Relaxed structures from a DFT study of a Si dangling bond (backed by three Si, a centre of the Pb family) near the interface of SiO2 on Si(111) (model 2)

They can include metastable forms and reference structures, such as a clean host or a free molecule. Learned potentials proposed many of the starting structures, and made any amorphous part.

A periodic cell (H8O168Si366), relaxed in HSE06:
542
Lattice="11.5491 13.3358 0 -11.5491 13.3358 0 0.6041 -0.0856 30.1759" pbc="T T T"
Si 2.176 3.25 0.809
Si -7.441 13.329 0.758
Si 4.108 13.33 0.758
Si 2.177 16.586 0.809
Si -1.719 3.319 0.947
Si 4.006 6.66 0.853
Si 0.191 6.859 0.919
Si -5.576 9.889 0.859
Si 5.973 9.889 0.859
Si -11.504 13.347 0.874
Si 0.045 13.347 0.874
Si -1.719 16.654 0.947
Si 4.006 19.995 0.853
Si 0.191 20.195 0.919
Si -3.685 6.613 1.027
Si 2.006 9.964 0.997
Si -5.529 16.63 1.005
Si 6.02 16.63 1.005
Si -3.685 19.948 1.027
Si 2.006 23.3 0.997
Si -1.607 9.929 1.083
Si -1.607 23.265 1.083
Si -3.721 13.344 1.161
Si 7.828 13.344 1.161
Si 2.071 5.527 1.545
Si -9.462 12.262 1.491
Si 2.087 12.262 1.491
Si 2.071 18.863 1.545
Si -7.545 8.872 1.647
Si 4.004 8.872 1.647
Si 0.219 2.214 1.66
Si -1.689 5.573 1.653
Si -3.63 8.854 1.713
Si -5.637 12.127 1.705
Si 5.912 12.127 1.705
Si -7.473 15.51 1.683
Si 0.219 15.55 1.66
Si 4.076 15.51 1.683
Si -5.635 18.865 1.719
Si -1.689 18.909 1.653
Si 5.914 18.865 1.719
Si -3.63 22.19 1.713
Si -1.769 12.177 1.779
Si 9.78 12.177 1.779
Si -3.62 15.577 1.86
Si 7.929 15.577 1.86
Si 0.222 8.888 2.087
Si 0.222 22.224 2.087
Si -9.449 12.227 3.923
Si 2.1 12.227 3.923
Si 0.202 2.203 4.03
Si -1.717 5.546 4.03
Si 2.094 5.521 3.957
Si -7.523 8.874 4.022
Si 4.026 8.874 4.022
Si -7.508 15.516 4.042
Si 0.202 15.538 4.03
Si 4.041 15.516 4.042
Si -1.717 18.882 4.03
Si 2.094 18.857 3.957
Si -3.655 8.875 4.07
Si -5.628 12.166 4.059
Si -1.751 12.194 4.114
Si 5.921 12.166 4.059
Si 9.798 12.194 4.114
Si -5.618 18.876 4.066
Si 5.931 18.876 4.066
Si -3.655 22.211 4.07
Si -3.656 15.556 4.171
Si 7.893 15.556 4.171
Si 0.198 8.866 4.349
Si 0.198 22.202 4.349
Si 0.194 4.421 4.819
Si -5.599 7.769 4.829
Si 5.95 7.769 4.829
Si -7.565 11.095 4.814
Si 3.985 11.095 4.814
Si -9.436 14.411 4.817
Si -5.596 14.401 4.846
Si 2.113 14.411 4.817
Si 5.953 14.401 4.846
Si -7.541 17.75 4.813
Si 0.194 17.757 4.819
Si 4.008 17.75 4.813
Si -3.662 4.465 4.854
Si -1.768 7.735 4.911
Si 2.155 7.711 4.869
Si -3.686 11.088 4.858
Si 0.209 11.144 4.878
Si 7.863 11.088 4.858
Si -1.716 14.428 4.866
Si 9.833 14.428 4.866
Si -3.662 17.8 4.854
Si 2.155 21.047 4.869
Si -1.768 21.071 4.911
Si 0.209 24.48 4.878
Si -3.665 4.446 7.206
Si 0.194 4.415 7.181
Si -1.761 7.741 7.248
Si 2.137 7.731 7.212
Si -5.599 7.766 7.19
Si 5.95 7.766 7.19
Si -7.536 11.096 7.176
Si -3.674 11.09 7.201
Si 0.2 11.124 7.22
Si 4.014 11.096 7.176
Si 7.875 11.09 7.201
Si -9.436 14.407 7.186
Si -5.598 14.407 7.197
Si -1.727 14.421 7.215
Si 2.114 14.407 7.186
Si 5.951 14.407 7.197
Si 9.822 14.421 7.215
Si -7.528 17.753 7.179
Si -3.665 17.782 7.206
Si 0.194 17.751 7.181
Si 4.021 17.753 7.179
Si -1.761 21.077 7.248
Si 2.137 21.067 7.212
Si 0.2 24.46 7.22
Si -1.739 3.315 7.969
Si 2.112 3.292 7.972
Si 0.192 6.635 7.971
Si 4.047 6.634 7.996
Si -3.693 6.654 8.018
Si -5.605 9.99 7.967
Si -1.736 9.99 7.967
Si 2.111 9.973 7.966
Si 5.944 9.99 7.967
Si -11.356 13.326 8.02
Si -7.516 13.305 8
Si -3.667 13.31 7.982
Si 0.193 13.326 8.02
Si 4.033 13.305 8
Si 7.882 13.31 7.982
Si -5.593 16.641 7.954
Si 2.112 16.628 7.972
Si 5.956 16.641 7.954
Si -1.739 16.651 7.969
Si -3.693 19.989 8.018
Si 0.193 19.971 7.971
Si 4.047 19.97 7.996
Si -1.736 23.325 7.967
Si 2.111 23.309 7.966
Si -1.739 3.304 10.322
Si 2.118 3.283 10.331
Si 0.192 6.636 10.32
Si 4.031 6.65 10.343
Si -5.589 9.993 10.321
Si -1.734 9.989 10.321
Si 2.115 9.986 10.312
Si 5.96 9.993 10.321
Si -3.673 13.303 10.338
Si 7.876 13.303 10.338
Si -5.588 16.638 10.315
Si -1.739 16.639 10.322
Si 2.118 16.618 10.331
Si 5.961 16.638 10.315
Si 0.192 19.972 10.32
Si 4.031 19.986 10.343
Si -1.734 23.325 10.321
Si 2.115 23.322 10.312
Si -3.691 6.651 10.363
Si -7.506 13.305 10.366
Si 0.185 13.311 10.366
Si 4.043 13.305 10.366
Si 11.734 13.311 10.366
Si -3.691 19.986 10.363
Si 0.181 2.194 11.128
Si -1.746 5.532 11.076
Si 2.113 5.506 11.093
Si -3.661 8.888 11.108
Si 0.196 8.871 11.079
Si 4.038 8.895 11.101
Si 7.888 8.888 11.108
Si -9.437 12.197 11.134
Si -1.752 12.204 11.134
Si 2.112 12.197 11.134
Si 9.797 12.204 11.134
Si -7.495 15.532 11.141
Si -3.663 15.524 11.109
Si 0.181 15.53 11.128
Si 4.054 15.532 11.141
Si 7.886 15.524 11.109
Si 2.113 18.841 11.093
Si -5.617 18.853 11.116
Si -1.746 18.868 11.076
Si 5.932 18.853 11.116
Si 0.196 22.206 11.079
Si 4.038 22.23 11.101
Si -5.583 12.191 11.169
Si 5.966 12.191 11.169
Si -1.754 5.529 13.411
Si 2.106 5.491 13.438
Si 0.212 8.873 13.421
Si 4.042 8.926 13.449
Si 2.106 18.826 13.438
Si -1.754 18.865 13.411
Si 0.212 22.209 13.421
Si 4.042 22.262 13.449
Si 0.178 2.182 13.48
Si -3.647 8.883 13.46
Si 7.902 8.883 13.46
Si -9.443 12.205 13.489
Si -1.764 12.204 13.493
Si 2.106 12.205 13.489
Si 9.785 12.204 13.493
Si -7.474 15.532 13.511
Si -3.655 15.518 13.467
Si 0.178 15.518 13.48
Si 4.075 15.532 13.511
Si 7.894 15.518 13.467
Si -5.645 18.855 13.457
Si 5.904 18.855 13.457
Si -5.574 12.179 13.55
Si 5.975 12.179 13.55
Si 2.15 7.729 14.134
Si 2.15 21.065 14.134
Si 0.153 4.41 14.201
Si -5.599 7.765 14.156
Si -1.706 7.753 14.168
Si 5.95 7.765 14.156
Si 0.164 11.092 14.234
Si -9.417 14.435 14.238
Si 2.132 14.435 14.238
Si 0.153 17.746 14.201
Si -3.694 17.764 14.16
Si 7.855 17.764 14.16
Si -1.706 21.089 14.168
Si 0.164 24.428 14.234
Si 4.002 4.409 14.336
Si -5.548 14.403 14.322
Si -1.742 14.42 14.316
Si 6.001 14.403 14.322
Si 9.807 14.42 14.316
Si 4.002 17.745 14.336
Si -7.536 11.136 14.358
Si -3.64 11.065 14.366
Si 4.013 11.136 14.358
Si 7.909 11.065 14.366
Si 2.203 7.697 16.448
Si 2.203 21.033 16.448
Si 0.111 4.401 16.535
Si -1.636 7.724 16.496
Si -5.586 7.787 16.474
Si 5.963 7.787 16.474
Si 0.111 17.737 16.535
Si -3.743 17.793 16.478
Si 7.806 17.793 16.478
Si -1.636 21.06 16.496
Si 0.154 11.084 16.582
Si -9.403 14.448 16.584
Si 2.146 14.448 16.584
Si 0.154 24.419 16.582
Si 3.974 4.388 16.734
Si -5.478 14.396 16.698
Si -1.748 14.419 16.703
Si 6.071 14.396 16.698
Si 9.801 14.419 16.703
Si 3.974 17.724 16.734
Si -3.597 11 16.762
Si 7.952 11 16.762
Si -7.557 11.185 16.761
Si 3.992 11.185 16.761
Si -3.632 6.698 17.164
Si 2.043 9.887 17.246
Si -3.632 20.033 17.164
Si 2.043 23.223 17.246
Si -1.878 3.378 17.348
Si 0.299 6.606 17.256
Si -5.63 9.971 17.346
Si 5.919 9.971 17.346
Si -1.877 16.714 17.348
Si 0.299 19.942 17.256
Si 1.956 3.296 17.424
Si 4.118 6.658 17.386
Si 0.244 13.326 17.357
Si 11.794 13.326 17.357
Si -5.579 16.648 17.386
Si 1.956 16.631 17.424
Si 5.97 16.648 17.386
Si 4.119 19.993 17.386
Si -1.636 9.837 17.504
Si -7.465 13.5 17.542
Si 4.084 13.5 17.542
Si -1.636 23.173 17.504
Si -3.591 13.204 17.591
Si 7.958 13.204 17.591
O -3.652 6.779 18.795
O 1.698 9.525 18.828
O -3.652 20.115 18.795
O 1.698 22.861 18.828
H -5.463 16.71 18.871
H 6.087 16.71 18.871
O 0.355 0.059 19
O 1.631 3.229 19.045
O -2.153 3.617 18.964
O 4.251 6.825 19.029
O 0.355 13.395 19
O 1.631 16.565 19.045
O -2.153 16.953 18.964
O 4.251 20.161 19.029
O -7.374 13.997 19.131
O 4.175 13.997 19.131
Si 0.552 6.664 19.582
Si -5.969 9.769 19.633
Si 5.58 9.769 19.633
Si 0.552 19.999 19.582
Si -1.375 9.117 19.798
Si -1.375 22.453 19.798
O -7.547 9.822 19.973
O 4.003 9.822 19.973
O -9.407 11.728 19.982
O 2.142 11.728 19.982
Si -3.292 13.279 19.982
Si 8.257 13.279 19.982
Si -3.942 7.604 20.131
O -0.559 7.738 20.053
Si 2.429 10.145 20.136
O -2.471 14.637 20.136
O 9.078 14.637 20.136
Si -3.942 20.939 20.131
O -0.559 21.073 20.053
Si 2.429 23.481 20.136
O 0.307 5.19 20.236
O 1.978 7.163 20.184
O -5.357 8.37 20.165
O 6.192 8.37 20.165
O 0.307 18.526 20.236
O 1.978 20.498 20.184
Si -10.364 12.978 20.315
Si 1.185 12.978 20.315
Si -2.034 2.816 20.361
Si 0.824 3.653 20.384
O -2.862 8.785 20.352
O -5.263 10.974 20.447
O 6.286 10.974 20.447
Si -2.034 16.152 20.361
Si 0.824 16.988 20.384
O -2.862 22.12 20.352
Si 3.498 6.698 20.452
Si 3.498 20.034 20.452
O -0.468 2.763 20.734
O -2.418 12.121 20.725
O 9.131 12.121 20.725
Si -7.734 14.024 20.72
Si 3.815 14.024 20.72
O -0.468 16.099 20.734
O -0.687 10.23 20.755
O -0.687 23.566 20.755
O 3.553 5.144 20.877
O -4.659 13.418 20.86
O 6.89 13.418 20.86
O -9.344 14.103 20.853
O 2.205 14.103 20.853
O 3.553 18.479 20.877
O -3.952 6.46 21.25
O -3.952 19.795 21.25
O -7.143 12.648 21.333
O 4.406 12.648 21.333
H 1.94 9.629 21.408
Si -5.595 12.219 21.412
Si 5.955 12.219 21.412
H 1.94 22.965 21.408
Si -1.111 11.591 21.515
Si 10.438 11.591 21.515
O 0.108 12.643 21.455
O -2.978 16.772 21.508
O 8.571 16.772 21.508
O 0.108 25.979 21.455
O 1.804 3.417 21.646
O -7.088 15.2 21.627
O 4.461 15.2 21.627
O 1.804 16.753 21.646
O 4.084 7.483 21.738
O 4.084 20.819 21.738
Si 2.834 4.524 22.186
Si 2.834 17.86 22.186
O 1.87 5.67 22.846
Si -3.964 6.461 22.85
O 1.87 19.005 22.846
Si -3.964 19.797 22.85
O -6.476 9.493 23.023
O 5.073 9.493 23.023
O -5.304 11.871 22.951
O 6.245 11.871 22.951
Si -3.624 16.79 22.993
Si 7.925 16.79 22.993
Si 4.822 7.898 23.106
O -1.312 11.302 23.084
O 10.237 11.302 23.084
Si -6.674 15.87 23.053
Si 4.875 15.87 23.053
O -5.06 16.044 23.051
O 6.489 16.044 23.051
O -7.555 17.25 23.134
O 3.994 17.25 23.134
Si 4.822 21.234 23.106
O -5.316 7.166 23.35
O -2.629 7.23 23.3
O 6.233 7.166 23.35
O -2.629 20.566 23.3
O -3.929 18.307 23.425
O 7.621 18.307 23.425
O -0.512 4.556 23.663
O -0.512 17.892 23.663
Si 0.673 5.641 23.93
Si -5.649 10.595 23.869
Si 5.9 10.595 23.869
Si 0.673 18.977 23.93
O -2.51 16.203 24.032
O 9.039 16.203 24.032
O -0.105 7.071 24.136
O -0.105 20.407 24.136
O -4.228 9.962 24.282
O 7.321 9.962 24.282
O 3.932 7.539 24.416
O -7.052 15.039 24.39
O 4.497 15.039 24.39
O 3.932 20.875 24.416
Si -1.098 3.393 24.65
Si -1.655 7.405 24.56
Si -0.86 11.576 24.612
Si -1.098 16.728 24.65
Si -1.655 20.741 24.56
Si -0.86 24.912 24.612
O 0.026 2.246 24.716
O 0.026 15.582 24.716
O -0.191 13.033 24.781
O 11.358 13.033 24.781
O -1.953 8.875 25.135
O -6.568 11.053 25.109
O 4.981 11.053 25.109
O -1.953 22.211 25.135
O 0.247 10.516 25.154
O 0.247 23.852 25.154
O 1.45 5.127 25.252
O -9.308 14.142 25.286
O 2.241 14.142 25.286
O 1.45 18.463 25.252
Si 0.625 0.938 25.434
Si -3.096 9.982 25.418
Si 8.454 9.982 25.418
Si 0.625 14.273 25.434
O -2.25 11.372 25.452
O 9.299 11.372 25.452
O -2.109 6.398 25.735
O -2.109 19.734 25.735
Si -7.856 14.718 25.76
Si 3.693 14.718 25.76
Si 3.913 7.536 26.034
Si 3.913 20.872 26.034
O -1.319 3.983 26.16
O 2.58 10.787 26.241
O -1.319 17.318 26.16
O 2.58 24.123 26.241
Si -7.389 10.539 26.407
Si 4.16 10.539 26.407
O 2.416 7.187 26.532
O 2.416 20.523 26.532
O -7.161 8.961 26.604
O 4.388 8.961 26.604
Si 1.023 10.547 26.576
Si 1.023 23.883 26.576
Si 1.588 5.814 26.702
O 4.909 6.448 26.68
O -6.939 13.72 26.655
O 4.61 13.72 26.655
O -8.109 16.009 26.703
O 3.44 16.009 26.703
Si 1.587 19.149 26.702
O 4.909 19.784 26.68
Si -1.376 5.463 26.816
O -3.947 9.737 26.774
O 7.602 9.737 26.774
Si -1.376 18.799 26.816
O 0.33 1.016 27.021
O 0.33 14.352 27.021
O 0.076 6.055 27.188
O 0.076 19.391 27.188
O 0.756 9.201 27.449
O 0.756 22.537 27.449
O 0.466 11.774 27.451
O 0.466 25.11 27.451
O -4.586 12.792 27.599
O 6.963 12.792 27.599
O 2.349 4.836 27.712
O -6.805 11.339 27.676
O 4.744 11.34 27.676
O -1.817 13.091 27.688
O 9.732 13.091 27.688
O 2.349 18.172 27.712
Si -6.212 12.841 27.809
Si 5.337 12.841 27.809
Si -0.217 13.148 27.943
Si 11.332 13.148 27.943
Si 3.412 3.653 27.976
Si 3.412 16.989 27.976
Si 5.317 5.885 28.138
Si 5.318 19.221 28.138
O -2.198 5.527 28.205
O -6.664 17.656 28.174
O 4.885 17.656 28.174
O -2.198 18.863 28.205
O -4.654 6.1 28.308
O -4.654 19.436 28.308
Si -3.673 9.596 28.358
Si 7.876 9.596 28.358
Si -3.17 12.562 28.383
Si 8.379 12.562 28.383
O -2.908 8.161 28.494
O -2.908 21.497 28.494
O -2.915 10.985 28.745
O 8.634 10.985 28.745
Si -3.232 6.6 28.895
Si -3.232 19.936 28.895
H -1.697 3.775 29.024
Si 0.795 8.953 29.048
H -1.697 17.111 29.024
Si 0.794 22.289 29.048
O 2.944 2.94 29.348
O -6.602 13.365 29.294
O 4.947 13.365 29.294
O 2.944 16.275 29.348
O 4.588 6.644 29.371
O -4.944 9.573 29.375
O 6.605 9.573 29.375
O 4.588 19.98 29.371
O -1.155 3.122 29.479
O 0.789 7.384 29.53
O 0.256 13.373 29.457
O 11.805 13.373 29.457
O -1.155 16.458 29.479
O 0.789 20.72 29.53
O 2.175 9.643 29.585
O 2.176 22.979 29.585
O -0.518 9.687 29.678
O -3.286 13.436 29.719
O 8.263 13.436 29.719
H -4.816 16.509 29.697
H 6.734 16.509 29.697
O -0.518 23.023 29.678
